Relaxed structures: Os(0001) on TiN(001) (rock salt structure)

The metal film is strained to fit the substrate, and the learned potential PET-MAD placed it. DFT then relaxed the substrate's upper half and the film's two nearest planes, with the rest of the film rigid.

The substrate's slab alone (40 N and 40 Ti atoms), relaxed in r2SCAN+rVV10:
80
Lattice="2.9876 8.9629 0 -8.9629 2.9876 0 0 0 26.7178" pbc="T T F"
N 0 0 5.5
N -5.976 2.987 5.5
N -2.988 2.987 5.5
N 0 2.987 5.5
N -5.976 5.975 5.5
N -2.988 5.975 5.5
N 0 5.975 5.5
N -5.976 8.963 5.5
N -2.988 8.963 5.5
N 0 8.963 5.5
Ti -4.482 1.493 5.66
Ti -1.494 1.493 5.66
Ti -7.469 4.481 5.66
Ti -4.482 4.481 5.66
Ti -1.494 4.481 5.66
Ti 1.494 4.481 5.66
Ti -4.482 7.469 5.66
Ti -1.494 7.469 5.66
Ti 1.493 7.469 5.66
Ti -4.482 10.456 5.66
Ti 0 0 7.657
N -4.481 1.494 7.657
N -1.494 1.494 7.657
Ti -5.975 2.988 7.657
Ti -2.988 2.988 7.657
Ti 0 2.988 7.657
N -7.469 4.481 7.657
N -4.481 4.481 7.657
N -1.494 4.481 7.657
N 1.494 4.481 7.657
Ti -5.975 5.975 7.657
Ti -2.988 5.975 7.657
Ti 0 5.975 7.657
N -4.482 7.469 7.657
N -1.494 7.469 7.657
N 1.494 7.469 7.657
Ti -5.975 8.963 7.657
Ti -2.988 8.963 7.657
Ti 0 8.963 7.657
N -4.481 10.457 7.657
Ti -4.481 1.494 9.746
Ti -1.493 1.494 9.746
Ti -7.469 4.481 9.746
Ti -4.481 4.481 9.746
Ti -1.493 4.481 9.746
Ti 1.494 4.481 9.746
Ti -4.481 7.469 9.746
Ti -1.493 7.469 9.746
Ti 1.494 7.469 9.746
Ti -4.481 10.457 9.746
N 0 0 9.786
N -5.975 2.988 9.786
N -2.987 2.988 9.786
N 0 2.988 9.786
N -5.975 5.975 9.786
N -2.987 5.975 9.786
N 0 5.975 9.786
N -5.975 8.963 9.786
N -2.987 8.963 9.786
N 0 8.963 9.786
Ti 0.001 0 11.768
Ti -5.975 2.988 11.768
Ti -2.987 2.988 11.768
Ti 0.001 2.988 11.768
Ti -5.975 5.976 11.768
Ti -2.987 5.976 11.768
Ti 0.001 5.976 11.768
Ti -5.975 8.963 11.768
Ti -2.987 8.963 11.768
Ti 0.001 8.963 11.768
N -4.481 1.494 11.925
N -1.493 1.494 11.925
N -7.468 4.482 11.925
N -4.481 4.482 11.925
N -1.493 4.482 11.925
N 1.494 4.482 11.925
N -4.481 7.469 11.925
N -1.493 7.469 11.925
N 1.494 7.469 11.925
N -4.481 10.457 11.925

The strained film alone (60 Os atoms), relaxed in r2SCAN+rVV10:
60
Lattice="2.9876 8.9629 0 -8.9629 2.9876 0 0 0 26.7178" pbc="T T F"
Os 0.301 1.29 14.159
Os -2.288 1.49 14.159
Os -4.877 1.689 14.159
Os -0.894 3.68 14.159
Os -3.483 3.88 14.159
Os -6.073 4.079 14.159
Os 0.5 5.871 14.159
Os -2.089 6.071 14.159
Os -4.678 6.27 14.159
Os -7.268 6.469 14.159
Os 1.895 8.062 14.159
Os -0.695 8.261 14.159
Os -3.284 8.461 14.159
Os -5.873 8.66 14.159
Os -4.479 10.851 14.159
Os -0.951 2.158 16.306
Os -3.541 2.357 16.306
Os -6.13 2.556 16.306
Os 0.443 4.349 16.306
Os -2.146 4.548 16.306
Os -4.736 4.747 16.306
Os -7.325 4.946 16.306
Os 1.837 6.539 16.306
Os -0.752 6.739 16.306
Os -3.342 6.938 16.306
Os -5.931 7.137 16.306
Os 0.642 8.93 16.306
Os -1.947 9.129 16.306
Os -4.537 9.328 16.306
Os -5.732 11.718 16.306
Os 0.298 1.289 18.505
Os -2.291 1.488 18.505
Os -4.88 1.687 18.505
Os -0.897 3.679 18.505
Os -3.486 3.878 18.505
Os -6.075 4.077 18.505
Os 0.498 5.87 18.505
Os -2.092 6.069 18.505
Os -4.681 6.268 18.505
Os -7.27 6.468 18.505
Os 1.892 8.061 18.505
Os -0.697 8.26 18.505
Os -3.287 8.459 18.505
Os -5.876 8.659 18.505
Os -4.482 10.85 18.505
Os -0.963 2.152 20.66
Os -3.552 2.351 20.66
Os -6.141 2.55 20.66
Os 0.431 4.343 20.66
Os -2.158 4.542 20.66
Os -4.747 4.742 20.66
Os -7.337 4.941 20.66
Os 1.825 6.534 20.66
Os -0.764 6.733 20.66
Os -3.353 6.932 20.66
Os -5.942 7.132 20.66
Os 0.631 8.924 20.66
Os -1.959 9.123 20.66
Os -4.548 9.322 20.66
Os -5.743 11.713 20.66
